Relaxed point defects in InTa3O9 (P21/m)

Each is one defect in a periodic cell, named by the atoms that it adds and removes. Nearby atoms may have rearranged, and its site needn't be the most stable one. Unless it was free, the lattice is the bulk crystal's, which may come from another functional.

W in place of one Ta atom (In8O72Ta23W, charge -3, atomic moments summing to 1.9 μB), loosely relaxed in r2SCAN:
104
Lattice="-0.3054 7.3931 8.2737 0.3054 7.3931 -8.2737 -10.2526 7.3931 -0.0216" pbc="T T T"
Ta 0.292 7.398 -8.266
O -8.314 14.367 -7.256
O -0.618 7.862 -6.588
O -5.651 10.564 -6.502
Ta -2.267 7.322 -5.772
Ta -7.339 11.149 -5.77
Ta -2.232 11.164 -5.731
Ta -7.311 14.74 -5.748
O -2.9 9.254 -5.639
O -6.576 12.919 -5.402
In -4.841 9.207 -4.659
In -9.963 16.604 -4.572
O -3.747 7.008 -4.388
O -8.773 11.46 -4.391
O -3.71 11.525 -4.363
O -8.741 14.371 -4.364
O -1.277 7.685 -3.891
O -6.322 10.621 -3.934
O -1.245 10.799 -3.89
O -6.15 15.118 -3.929
In -0.032 5.544 -3.601
In -5.11 13.026 -3.645
O -8.515 9.229 -2.917
O -3.394 9.254 -2.904
O -8.398 16.636 -2.87
O -2.032 5.531 -2.589
O -7.012 12.881 -2.625
O -1.94 12.957 -2.594
W -7.715 14.814 -2.631
Ta -2.649 7.454 -2.508
Ta -7.706 11.038 -2.534
Ta -2.649 11.049 -2.506
O -4.361 6.863 -1.809
O -9.408 11.591 -1.798
O -4.328 11.62 -1.772
O -9.477 14.287 -1.847
O -4.268 14.281 -1.785
O -9.435 18.988 -1.811
O -1.641 3.241 -1.018
O -6.8 7.845 -0.986
O -1.663 7.846 -1
O -6.786 10.609 -0.983
O -1.65 10.643 -1.003
O -6.718 15.164 -1.049
O -6.791 18.037 -0.948
O -9.664 9.242 -0.203
O -4.548 9.232 -0.22
O -9.664 16.646 -0.223
O -4.519 16.653 -0.178
Ta -10.201 14.777 -0.117
Ta -5.12 3.701 0.001
Ta -0.002 3.697 0.001
Ta -5.124 7.4 -0.011
Ta -5.155 11.101 0.009
Ta -5.184 14.821 -0.029
Ta -10.248 18.479 -0.039
O -5.702 5.548 0.187
O -0.556 5.554 0.164
O -5.688 12.921 0.207
O -0.56 12.932 0.177
O -3.44 11.516 0.942
O -8.589 14.331 0.947
O -3.514 4.188 1.027
O -3.447 6.948 0.954
O -8.611 11.526 1.006
O -3.507 14.309 0.986
O -8.608 18.932 0.977
O -0.918 3.234 1.684
O -5.901 7.87 1.761
O -0.798 7.914 1.759
O -5.882 10.61 1.8
O -0.816 10.58 1.783
O -5.971 15.322 1.775
Ta -2.471 7.344 2.469
Ta -7.64 11.154 2.528
Ta -2.522 11.151 2.485
Ta -7.668 14.717 2.497
O -3.168 9.24 2.597
O -8.063 9.252 2.607
O -8.333 16.622 2.577
O -1.735 5.555 2.892
O -1.804 12.933 2.879
O -6.855 12.956 2.87
In -5.112 9.264 3.598
In -10.243 16.654 3.612
O -3.88 7.009 3.881
O -9.035 11.521 3.898
O -3.957 11.462 3.878
O -9.091 14.368 3.873
O -1.441 7.805 4.359
O -1.469 10.719 4.375
O -6.548 10.758 4.395
O -6.644 15.187 4.357
In -5.453 12.911 4.639
In -0.31 5.53 4.666
O -3.678 9.244 5.355
Ta -2.904 7.461 5.738
Ta -2.922 11.025 5.749
O -7.374 12.95 5.662
Ta -8.019 10.994 5.766
Ta -8.045 14.843 5.754
O -4.63 11.579 6.487
O -9.747 14.257 6.459
O -1.935 7.871 7.252

W in place of one Ta atom (In8O72Ta23W, charge -2, atomic moments summing to 2.7 μB), loosely relaxed in r2SCAN:
104
Lattice="-0.3054 7.3931 8.2737 0.3054 7.3931 -8.2737 -10.2526 7.3931 -0.0216" pbc="T T T"
O -8.3 14.357 -7.277
O -0.543 7.913 -6.487
O -5.652 10.581 -6.499
Ta -2.259 7.333 -5.777
Ta -7.345 11.151 -5.764
Ta -2.229 11.163 -5.744
Ta -7.332 14.744 -5.743
O -2.905 9.257 -5.65
O -6.612 12.935 -5.394
In -9.978 16.617 -4.657
In -4.834 9.221 -4.646
O -3.696 7.006 -4.379
O -8.788 11.465 -4.381
O -3.668 11.515 -4.361
O -8.845 14.42 -4.413
O -6.186 15.15 -3.956
O -1.221 7.794 -3.892
O -6.299 10.665 -3.926
O -1.188 10.705 -3.896
In -0.018 5.551 -3.605
In -5.122 13.021 -3.637
O -8.487 9.239 -2.911
O -3.393 9.254 -2.897
O -8.599 16.675 -2.95
W -7.759 14.848 -2.651
O -1.99 5.55 -2.609
O -7.03 12.902 -2.633
O -1.918 12.939 -2.609
Ta -2.623 7.465 -2.511
Ta -2.621 11.039 -2.507
Ta -7.706 11.059 -2.52
O -4.332 6.881 -1.797
O -9.412 11.592 -1.774
O -4.301 11.603 -1.764
O -9.52 14.27 -1.84
O -4.264 14.263 -1.786
O -9.436 19.021 -1.784
O -6.715 15.172 -1.06
O -1.654 3.263 -0.979
O -6.784 7.839 -0.994
O -1.679 7.845 -0.98
O -6.775 10.62 -0.983
O -1.655 10.648 -0.988
O -6.791 18.014 -0.982
O -4.544 9.235 -0.194
O -9.682 9.252 -0.187
O -9.686 16.655 -0.209
O -4.529 16.657 -0.183
Ta -10.201 14.789 -0.107
Ta 0 0.019 0.023
Ta -0.002 3.722 0.018
Ta -5.12 7.398 -0.006
Ta -5.143 11.099 0.009
Ta -0.002 11.111 0.001
Ta -5.205 14.818 -0.038
Ta -5.13 18.475 -0.004
O -5.695 5.545 0.192
O -0.573 5.551 0.209
O -5.677 12.921 0.225
O -0.579 12.95 0.219
O -3.482 4.162 1.002
O -3.468 6.946 0.991
O -8.599 11.548 0.99
O -3.457 11.523 0.984
O -8.589 14.339 0.953
O -3.475 14.337 0.978
O -8.605 18.934 0.98
O -5.96 7.904 1.746
O -0.839 3.191 1.788
O -0.803 7.913 1.774
O -5.943 10.579 1.794
O -0.818 10.593 1.798
O -5.964 15.32 1.787
Ta -2.472 7.349 2.491
Ta -7.654 11.152 2.522
Ta -2.519 11.161 2.514
Ta -7.66 14.724 2.498
O -3.164 9.246 2.623
O -8.286 9.254 2.612
O -8.322 16.629 2.596
O -1.744 5.545 2.901
O -6.883 12.943 2.885
O -1.79 12.948 2.907
In -5.099 9.26 3.634
In -10.242 16.651 3.631
O -3.893 7.011 3.901
O -9.095 11.499 3.881
O -3.973 11.465 3.9
O -9.086 14.388 3.884
O -1.435 7.789 4.378
O -6.603 10.716 4.381
O -1.467 10.724 4.394
O -6.615 15.17 4.366
In -5.457 12.924 4.644
In -0.302 5.553 4.652
O -3.65 9.246 5.383
O -7.4 12.928 5.644
Ta -2.901 7.453 5.763
Ta -8.059 10.972 5.757
Ta -2.916 11.034 5.768
Ta -8.043 14.843 5.756
O -4.624 11.598 6.487
O -9.74 14.281 6.49
O -1.945 7.859 7.288

W in place of one Ta atom (In16O144Ta47W, charge +1), loosely relaxed in r2SCAN:
208
Lattice="0 14.7863 0 -9.9472 7.3931 -8.2952 -10.558 7.3931 8.2521" pbc="T T T"
O -10.78 10.575 -6.515
O -10.769 15.299 -6.509
O -10.773 17.967 -6.518
O -10.771 22.69 -6.516
Ta -7.342 7.328 -5.776
Ta -7.336 11.141 -5.773
Ta -12.475 11.151 -5.79
Ta -12.452 14.728 -5.766
Ta -7.338 14.723 -5.775
Ta -12.469 18.536 -5.794
Ta -7.336 18.54 -5.783
Ta -12.47 22.121 -5.794
O -13.137 16.627 -5.679
O -8.002 16.634 -5.658
O -13.136 24.028 -5.679
O -8.016 9.229 -5.648
O -6.579 5.547 -5.374
O -11.707 12.937 -5.397
O -6.586 12.929 -5.375
O -11.714 20.327 -5.416
In -9.957 9.25 -4.67
In -9.943 16.632 -4.661
O -8.767 6.993 -4.352
O -8.784 11.445 -4.376
O -13.907 11.477 -4.399
O -13.906 14.396 -4.4
O -8.782 14.39 -4.387
O -13.905 18.869 -4.403
O -8.781 18.871 -4.397
O -13.901 21.79 -4.399
O -6.327 7.777 -3.871
O -11.415 10.701 -3.925
O -6.289 10.678 -3.906
O -11.416 15.172 -3.924
O -6.29 15.177 -3.908
O -11.413 18.092 -3.93
O -6.29 18.116 -3.899
O -11.402 22.563 -3.931
In -15.381 12.935 -3.673
In -10.253 12.927 -3.658
In -15.379 20.333 -3.674
In -10.267 20.307 -3.696
In -5.121 5.529 -3.644
In -5.122 12.939 -3.646
O -8.449 9.188 -2.888
O -13.612 16.633 -2.923
O -8.497 16.637 -2.909
O -13.607 24.024 -2.924
O -12.18 20.329 -2.659
O -7.089 5.586 -2.639
O -12.187 12.938 -2.647
O -7.057 12.927 -2.628
W -7.739 7.443 -2.529
Ta -12.854 11.028 -2.533
Ta -7.718 11.039 -2.521
Ta -12.859 14.842 -2.528
Ta -7.733 14.843 -2.526
Ta -12.856 18.422 -2.537
Ta -7.75 18.417 -2.534
Ta -12.846 22.236 -2.541
O -4.304 4.216 -1.792
O -9.345 6.895 -1.801
O -4.306 6.883 -1.782
O -14.549 11.604 -1.807
O -9.421 11.581 -1.803
O -4.304 11.602 -1.784
O -14.554 14.273 -1.801
O -9.424 14.267 -1.798
O -4.301 14.274 -1.785
O -14.549 18.996 -1.808
O -9.434 19.021 -1.813
O -14.538 21.666 -1.803
O -6.798 7.819 -1.084
O -1.655 3.246 -0.987
O -1.655 7.841 -0.988
O -11.899 10.637 -1.011
O -6.79 10.627 -0.993
O -1.652 10.638 -0.992
O -17.032 15.234 -1.015
O -11.902 15.239 -1.011
O -6.782 15.238 -1.004
O -1.653 15.24 -0.984
O -17.028 18.034 -1.018
O -11.899 18.04 -1.015
O -6.786 18.052 -1.016
O -17.024 22.628 -1.022
O -11.86 22.622 -1.035
O -17.027 25.427 -1.022
O -9.67 9.242 -0.221
O -4.594 9.228 -0.226
O -19.933 16.633 -0.233
O -14.809 16.632 -0.218
O -9.675 16.642 -0.227
O -4.57 16.641 -0.215
O -19.933 24.026 -0.236
O -14.803 24.028 -0.223
Ta -0.001 0 -0.002
Ta -5.131 3.699 -0.012
Ta -0.001 3.696 0.001
Ta -10.262 7.42 0.045
Ta -5.067 7.371 0.021
Ta -15.374 11.09 -0.031
Ta -10.253 11.092 -0.012
Ta -5.134 11.097 -0.006
Ta -15.379 14.785 -0.026
Ta -10.248 14.793 -0.018
Ta -5.13 14.788 -0.008
Ta -15.375 18.484 -0.03
Ta -10.248 18.486 -0.021
Ta -15.374 22.18 -0.031
O -0.569 5.544 0.201
O -5.724 5.557 0.16
O -15.95 12.938 0.175
O -10.816 12.939 0.168
O -5.711 12.937 0.18
O -0.569 12.938 0.197
O -15.943 20.332 0.173
O -10.8 20.349 0.159
O -3.487 4.159 0.985
O -3.459 6.928 0.98
O -8.575 6.953 0.954
O -13.723 11.54 0.964
O -8.6 11.54 0.976
O -3.477 11.525 0.975
O -18.855 14.328 0.964
O -13.729 14.337 0.966
O -8.6 14.34 0.973
O -3.479 14.335 0.979
O -18.854 18.924 0.963
O -13.724 18.934 0.964
O -8.598 18.936 0.969
O -18.851 21.728 0.955
O -13.715 21.735 0.964
O -18.851 26.326 0.952
O -5.946 7.9 1.753
O -11.075 10.573 1.76
O -5.949 10.575 1.771
O -16.205 15.3 1.774
O -11.079 15.304 1.756
O -5.95 15.302 1.768
O -16.203 17.963 1.752
O -11.075 17.978 1.75
O -5.954 17.974 1.761
O -16.2 22.688 1.754
O -11.068 22.701 1.771
O -16.199 25.361 1.753
Ta -7.642 7.335 2.497
Ta -12.77 11.149 2.487
Ta -7.646 11.149 2.499
Ta -12.774 14.728 2.487
Ta -7.647 14.727 2.498
Ta -12.77 18.544 2.485
Ta -7.649 18.545 2.495
Ta -12.788 22.117 2.501
O -8.312 9.24 2.613
O -13.436 16.637 2.598
O -8.314 16.636 2.609
O -13.438 24.026 2.602
O -6.887 5.547 2.883
O -12.015 12.94 2.877
O -6.886 12.938 2.884
O -12.011 20.336 2.873
In -10.242 9.247 3.643
In -5.122 9.246 3.638
In -15.367 16.638 3.615
In -10.247 16.635 3.625
In -5.123 16.635 3.636
In -15.375 24.035 3.617
O -9.084 7.005 3.88
O -14.213 11.474 3.872
O -9.087 11.476 3.887
O -14.229 14.406 3.875
O -9.087 14.399 3.885
O -14.216 18.874 3.871
O -9.087 18.873 3.883
O -14.217 21.791 3.875
O -6.591 7.782 4.357
O -11.72 10.702 4.356
O -6.594 10.703 4.364
O -11.725 15.176 4.353
O -6.591 15.174 4.362
O -11.723 18.095 4.351
O -6.595 18.096 4.359
O -11.722 22.569 4.355
In -10.559 12.939 4.615
In -10.557 20.333 4.615
O -8.789 9.241 5.367
O -13.924 16.635 5.351
O -8.792 16.635 5.362
O -13.923 24.027 5.352
O -7.366 5.546 5.636
O -12.501 12.94 5.624
O -7.365 12.939 5.638
O -12.497 20.333 5.626
Ta -13.162 11.03 5.739
Ta -13.161 14.848 5.737
Ta -8.033 14.846 5.75
Ta -13.164 18.424 5.739
Ta -8.034 18.423 5.749
Ta -13.161 22.24 5.745
Ta -8.031 7.451 5.752
Ta -8.032 11.033 5.753
O -9.729 6.881 6.476
O -9.731 11.602 6.48
O -9.73 14.272 6.477
O -9.73 18.997 6.476
Ta -10.557 18.482 8.25
Ta -10.554 14.783 8.25

W in place of one Ta atom (In8O72Ta23W, charge +1), loosely relaxed in HSE06:
104
Lattice="-0.3054 7.3931 8.2737 0.3054 7.3931 -8.2737 -10.2526 7.3931 -0.0216" pbc="T T T"
O -8.309 14.354 -7.279
O -0.53 7.902 -6.51
O -5.659 10.58 -6.509
Ta -7.34 11.143 -5.779
Ta -2.221 11.144 -5.769
Ta -7.346 14.726 -5.774
Ta -2.195 7.348 -5.745
O -2.895 9.238 -5.643
O -6.605 12.938 -5.381
In -4.813 9.256 -4.616
In -9.946 16.657 -4.65
O -3.643 7.005 -4.368
O -8.779 11.474 -4.385
O -3.653 11.473 -4.373
O -8.769 14.385 -4.339
O -1.154 7.786 -3.926
O -6.292 10.724 -3.913
O -1.167 10.702 -3.921
O -6.333 15.168 -3.886
In -0.012 5.514 -3.686
In -5.131 12.911 -3.658
O -8.472 9.24 -2.907
O -3.334 9.239 -2.898
O -8.423 16.583 -2.887
O -1.918 5.546 -2.656
O -1.928 12.94 -2.652
O -7.082 12.983 -2.657
Ta -2.597 7.444 -2.519
Ta -7.748 11.026 -2.536
Ta -2.599 11.034 -2.52
W -7.735 14.837 -2.533
O -4.271 6.894 -1.763
O -9.421 11.617 -1.808
O -4.286 11.598 -1.786
O -9.326 14.303 -1.797
O -4.288 14.283 -1.777
O -9.404 18.965 -1.801
O -6.787 15.194 -1.102
O -1.644 3.269 -1.013
O -6.771 7.818 -1.017
O -1.599 7.82 -1.031
O -6.777 10.679 -1.028
O -1.641 10.66 -1.007
O -6.777 18.045 -1.01
O -9.7 9.246 -0.231
O -4.601 9.246 -0.202
O -9.694 16.636 -0.22
O -4.625 16.622 -0.222
Ta -5.132 3.705 -0.011
Ta -0.002 3.697 -0.007
Ta -10.249 7.398 -0.031
Ta -5.13 7.394 -0.009
Ta -5.132 11.092 -0.018
Ta -0.001 11.092 0.003
Ta -5.06 14.764 0.023
Ta -0.017 7.419 0.071
O -5.688 5.546 0.181
O -0.521 5.56 0.162
O -0.537 12.941 0.174
O -5.703 12.95 0.152
O -3.489 4.118 0.989
O -3.487 6.967 0.998
O -8.617 11.514 0.99
O -3.5 11.532 0.994
O -3.464 14.345 0.993
O -8.591 14.368 0.972
O -8.611 18.915 0.988
O -5.966 15.278 1.743
O -0.848 3.201 1.755
O -5.969 7.899 1.785
O -0.847 7.901 1.778
O -5.974 10.587 1.751
O -0.85 10.583 1.76
Ta -2.55 7.333 2.528
Ta -7.647 11.141 2.495
Ta -2.532 11.142 2.502
Ta -7.644 14.732 2.501
O -8.334 9.23 2.638
O -3.206 9.242 2.631
O -8.327 16.632 2.633
O -1.79 5.549 2.885
O -6.915 12.933 2.886
O -1.784 12.937 2.876
In -5.127 9.244 3.648
In -10.254 16.639 3.641
O -3.98 7.003 3.905
O -9.091 11.447 3.905
O -3.962 11.482 3.901
O -9.083 14.385 3.893
O -6.602 10.678 4.343
O -1.477 10.7 4.349
O -6.594 15.182 4.343
O -1.483 7.788 4.354
In -0.308 5.535 4.615
In -5.423 12.944 4.599
O -3.653 9.24 5.37
O -7.341 12.931 5.618
Ta -8.017 11.05 5.745
Ta -2.913 11.035 5.75
Ta -8.032 14.839 5.741
Ta -2.907 7.449 5.755
O -4.591 11.598 6.495
O -9.71 14.277 6.479
O -1.95 7.825 7.268

W in place of one Ta atom (In8O72Ta23W, atomic moments summing to 1 μB), loosely relaxed in HSE06:
104
Lattice="-0.3054 7.3931 8.2737 0.3054 7.3931 -8.2737 -10.2526 7.3931 -0.0216" pbc="T T T"
O -8.311 14.356 -7.285
O -0.529 7.905 -6.497
O -5.669 10.574 -6.52
Ta -7.349 11.14 -5.777
Ta -2.221 11.148 -5.765
Ta -7.345 14.73 -5.778
Ta -2.191 7.344 -5.732
O -2.899 9.238 -5.638
O -6.615 12.931 -5.424
In -4.82 9.242 -4.628
In -9.937 16.65 -4.618
O -3.652 6.999 -4.367
O -8.784 11.48 -4.382
O -3.66 11.485 -4.372
O -8.746 14.393 -4.346
O -1.166 7.791 -3.914
O -6.298 10.691 -3.935
O -1.174 10.7 -3.923
O -6.264 15.15 -3.929
In -5.128 12.959 -3.697
In 0.019 5.553 -3.611
O -8.465 9.237 -2.915
O -3.348 9.242 -2.901
O -8.48 16.624 -2.917
O -7.034 12.939 -2.682
O -1.921 12.94 -2.651
O -1.924 5.55 -2.64
Ta -2.614 7.448 -2.514
Ta -7.724 11.032 -2.539
Ta -2.608 11.039 -2.525
W -7.684 14.831 -2.545
O -4.289 6.883 -1.775
O -9.403 11.601 -1.794
O -4.278 11.592 -1.769
O -9.433 14.316 -1.812
O -4.274 14.286 -1.766
O -9.416 18.993 -1.798
O -6.801 15.15 -1.054
O -1.641 3.269 -1.011
O -6.767 7.816 -1.023
O -1.658 7.831 -1.003
O -6.765 10.66 -1.024
O -1.644 10.663 -1.013
O -6.78 18.036 -1.022
O -9.707 9.246 -0.213
O -4.586 9.237 -0.203
O -9.704 16.649 -0.209
O -4.625 16.615 -0.221
Ta -10.23 14.795 -0.071
Ta 0 0.01 -0.009
Ta -0.003 3.71 0
Ta -5.129 7.385 -0.007
Ta -5.121 11.082 -0.013
Ta -0.003 11.102 -0.005
Ta -5.067 14.754 0.022
Ta -5.14 18.479 -0.016
O -5.687 5.537 0.175
O -0.546 5.551 0.178
O -5.688 12.935 0.17
O -0.553 12.947 0.191
O -3.497 4.107 0.992
O -3.491 6.958 0.998
O -8.612 11.518 0.987
O -3.491 11.528 1.006
O -3.467 14.344 1.008
O -8.609 14.358 0.973
O -8.615 18.914 0.982
O -5.972 15.276 1.745
O -0.849 3.199 1.762
O -5.97 7.895 1.759
O -0.84 7.904 1.756
O -5.969 10.581 1.753
O -0.846 10.595 1.765
Ta -2.503 7.35 2.496
Ta -7.646 11.139 2.497
Ta -2.518 11.151 2.516
Ta -7.657 14.728 2.492
O -8.327 9.235 2.627
O -3.2 9.248 2.631
O -8.335 16.627 2.619
O -1.787 5.546 2.883
O -6.915 12.933 2.873
O -1.771 12.942 2.906
In -5.115 9.244 3.649
In -10.25 16.64 3.631
O -3.946 7.013 3.903
O -9.093 11.467 3.89
O -3.96 11.488 3.908
O -9.084 14.383 3.891
O -6.598 10.693 4.344
O -6.596 15.172 4.339
O -1.465 7.789 4.353
O -1.476 10.696 4.36
In -0.307 5.539 4.611
In -5.443 12.933 4.601
O -3.647 9.244 5.375
O -7.359 12.928 5.612
Ta -2.905 7.45 5.741
Ta -8.046 11.011 5.735
Ta -8.032 14.831 5.735
Ta -2.909 11.039 5.75
O -4.592 11.589 6.498
O -9.713 14.286 6.485
O -1.949 7.826 7.262

W in place of one Ta atom (In8O72Ta23W, charge -1, atomic moments summing to 1.9 μB), loosely relaxed in HSE06:
104
Lattice="-0.3054 7.3931 8.2737 0.3054 7.3931 -8.2737 -10.2526 7.3931 -0.0216" pbc="T T T"
O -8.3 14.365 -7.271
O -0.544 7.903 -6.493
O -5.671 10.58 -6.521
Ta -2.243 7.342 -5.779
Ta -7.346 11.142 -5.77
Ta -2.228 11.157 -5.754
Ta -7.323 14.742 -5.76
O -2.912 9.253 -5.637
O -6.616 12.93 -5.423
In -4.829 9.225 -4.635
In -9.966 16.634 -4.643
O -3.669 7.004 -4.372
O -8.785 11.47 -4.377
O -3.657 11.508 -4.36
O -8.781 14.365 -4.373
O -6.174 15.145 -3.979
O -1.189 7.8 -3.913
O -6.302 10.669 -3.939
O -1.179 10.696 -3.917
In -5.116 13.01 -3.686
In -0.006 5.551 -3.61
O -8.468 9.232 -2.912
O -3.36 9.25 -2.901
O -8.517 16.629 -2.929
O -7.037 12.927 -2.698
O -1.949 5.55 -2.635
O -1.899 12.934 -2.636
W -7.726 14.809 -2.633
Ta -2.609 7.46 -2.523
Ta -7.722 11.027 -2.542
Ta -2.61 11.041 -2.522
O -4.293 6.885 -1.793
O -9.397 11.583 -1.773
O -4.274 11.592 -1.759
O -9.487 14.266 -1.798
O -4.251 14.269 -1.78
O -9.416 18.994 -1.785
O -6.735 15.194 -1.077
O -1.639 3.271 -1
O -6.761 7.821 -1.027
O -1.67 7.828 -0.996
O -6.763 10.656 -1.024
O -1.645 10.661 -1.008
O -6.776 18.042 -1.019
O -9.705 9.246 -0.19
O -4.573 9.24 -0.203
O -9.713 16.645 -0.204
O -4.576 16.641 -0.192
Ta -10.211 14.782 -0.104
Ta -0.004 3.717 0.016
Ta -10.241 7.406 -0.009
Ta -5.119 7.38 -0.015
Ta -5.123 11.083 -0.011
Ta -0.003 11.104 -0.002
Ta -5.193 14.79 -0.047
Ta -5.13 18.467 -0.012
O -5.672 5.542 0.173
O -0.558 5.542 0.213
O -5.675 12.927 0.184
O -0.55 12.944 0.207
O -3.493 4.135 1.003
O -3.479 6.969 0.998
O -8.611 11.516 1.002
O -3.485 11.522 1.005
O -8.609 14.35 0.975
O -3.501 14.373 0.99
O -8.613 18.907 0.986
O -5.977 7.894 1.719
O -0.853 3.191 1.776
O -0.822 7.911 1.776
O -5.97 10.578 1.762
O -0.843 10.598 1.778
O -5.985 15.296 1.756
Ta -2.48 7.353 2.493
Ta -7.643 11.141 2.514
Ta -2.518 11.16 2.517
Ta -7.66 14.729 2.495
O -8.328 9.236 2.643
O -3.186 9.251 2.638
O -8.337 16.624 2.616
O -1.767 5.544 2.886
O -6.909 12.933 2.877
O -1.798 12.949 2.901
In -10.25 16.642 3.626
In -5.09 9.255 3.662
O -3.892 7.008 3.91
O -9.092 11.48 3.896
O -3.97 11.472 3.912
O -9.079 14.377 3.896
O -6.604 15.168 4.344
O -1.44 7.788 4.364
O -6.605 10.697 4.354
O -1.469 10.718 4.371
In -0.304 5.55 4.614
In -5.443 12.935 4.618
O -3.624 9.243 5.389
O -7.366 12.922 5.619
Ta -8.056 10.989 5.739
Ta -8.032 14.824 5.74
Ta -2.89 7.443 5.755
Ta -2.906 11.038 5.761
O -4.596 11.589 6.494
O -9.709 14.283 6.499
O -1.931 7.826 7.273

W in place of one Ta atom (In8O72Ta23W, charge -2, atomic moments summing to 2.8 μB), loosely relaxed in HSE06:
104
Lattice="-0.3054 7.3931 8.2737 0.3054 7.3931 -8.2737 -10.2526 7.3931 -0.0216" pbc="T T T"
O -8.305 14.38 -7.26
O -0.563 7.911 -6.492
O -5.676 10.592 -6.514
Ta -2.266 7.339 -5.773
Ta -7.348 11.146 -5.753
Ta -2.233 11.16 -5.738
Ta -7.339 14.75 -5.723
O -2.925 9.26 -5.631
O -6.633 12.935 -5.396
In -4.838 9.211 -4.633
In -9.983 16.607 -4.648
O -3.695 7.002 -4.367
O -8.788 11.471 -4.363
O -8.879 14.411 -4.435
O -3.662 11.526 -4.347
O -6.156 15.157 -3.989
O -1.233 7.801 -3.899
O -6.305 10.644 -3.942
O -1.191 10.697 -3.911
In -5.111 13.04 -3.654
In -0.016 5.56 -3.605
O -8.598 16.689 -2.959
O -8.469 9.236 -2.904
O -3.376 9.256 -2.891
O -6.997 12.883 -2.659
W -7.757 14.834 -2.691
O -1.969 5.552 -2.624
O -1.898 12.938 -2.626
Ta -2.626 7.463 -2.515
Ta -2.618 11.045 -2.515
Ta -7.695 11.06 -2.525
O -4.313 6.885 -1.789
O -9.388 11.575 -1.759
O -9.518 14.264 -1.829
O -4.242 14.268 -1.779
O -9.419 19.019 -1.769
O -4.274 11.591 -1.743
O -6.698 15.15 -1.064
O -1.642 3.279 -0.994
O -6.768 7.821 -1.019
O -1.678 7.829 -0.99
O -6.758 10.631 -0.997
O -1.642 10.665 -1.006
O -6.78 18.031 -1.01
O -4.562 9.234 -0.185
O -9.706 9.252 -0.176
O -9.711 16.652 -0.207
O -4.55 16.658 -0.179
Ta -10.2 14.786 -0.124
Ta -0.002 3.722 0.021
Ta -10.241 7.41 0.009
Ta -5.123 7.399 0
Ta -5.139 11.099 0.014
Ta -0.001 11.112 0
Ta -5.221 14.822 -0.05
Ta -5.137 18.474 -0.005
O -5.67 5.543 0.18
O -0.554 5.547 0.208
O -5.649 12.915 0.225
O -0.555 12.949 0.22
O -3.497 4.145 1.018
O -3.481 6.965 1.01
O -8.61 11.53 1.006
O -3.467 11.502 1.009
O -8.606 14.357 0.97
O -3.491 14.356 1
O -8.616 18.912 0.999
O -5.99 7.891 1.72
O -0.859 3.198 1.781
O -0.821 7.908 1.763
O -5.961 10.584 1.789
O -0.835 10.601 1.788
O -5.99 15.314 1.777
Ta -2.468 7.356 2.494
Ta -7.656 11.15 2.528
Ta -2.512 11.158 2.524
Ta -7.667 14.73 2.502
O -3.176 9.249 2.644
O -8.306 9.258 2.63
O -8.341 16.629 2.615
O -1.763 5.545 2.894
O -6.904 12.944 2.879
O -1.805 12.952 2.91
In -5.091 9.271 3.647
In -10.238 16.651 3.654
O -3.882 7.011 3.914
O -9.089 11.517 3.89
O -3.973 11.469 3.915
O -9.087 14.389 3.896
O -1.433 7.794 4.366
O -6.608 10.711 4.369
O -1.467 10.724 4.386
O -6.615 15.166 4.353
In -0.301 5.557 4.632
In -5.462 12.931 4.634
O -3.624 9.246 5.392
O -7.386 12.928 5.628
Ta -8.067 10.973 5.745
Ta -8.042 14.836 5.748
Ta -2.89 7.448 5.761
Ta -2.914 11.042 5.765
O -4.603 11.59 6.497
O -9.721 14.289 6.504
O -1.926 7.837 7.275
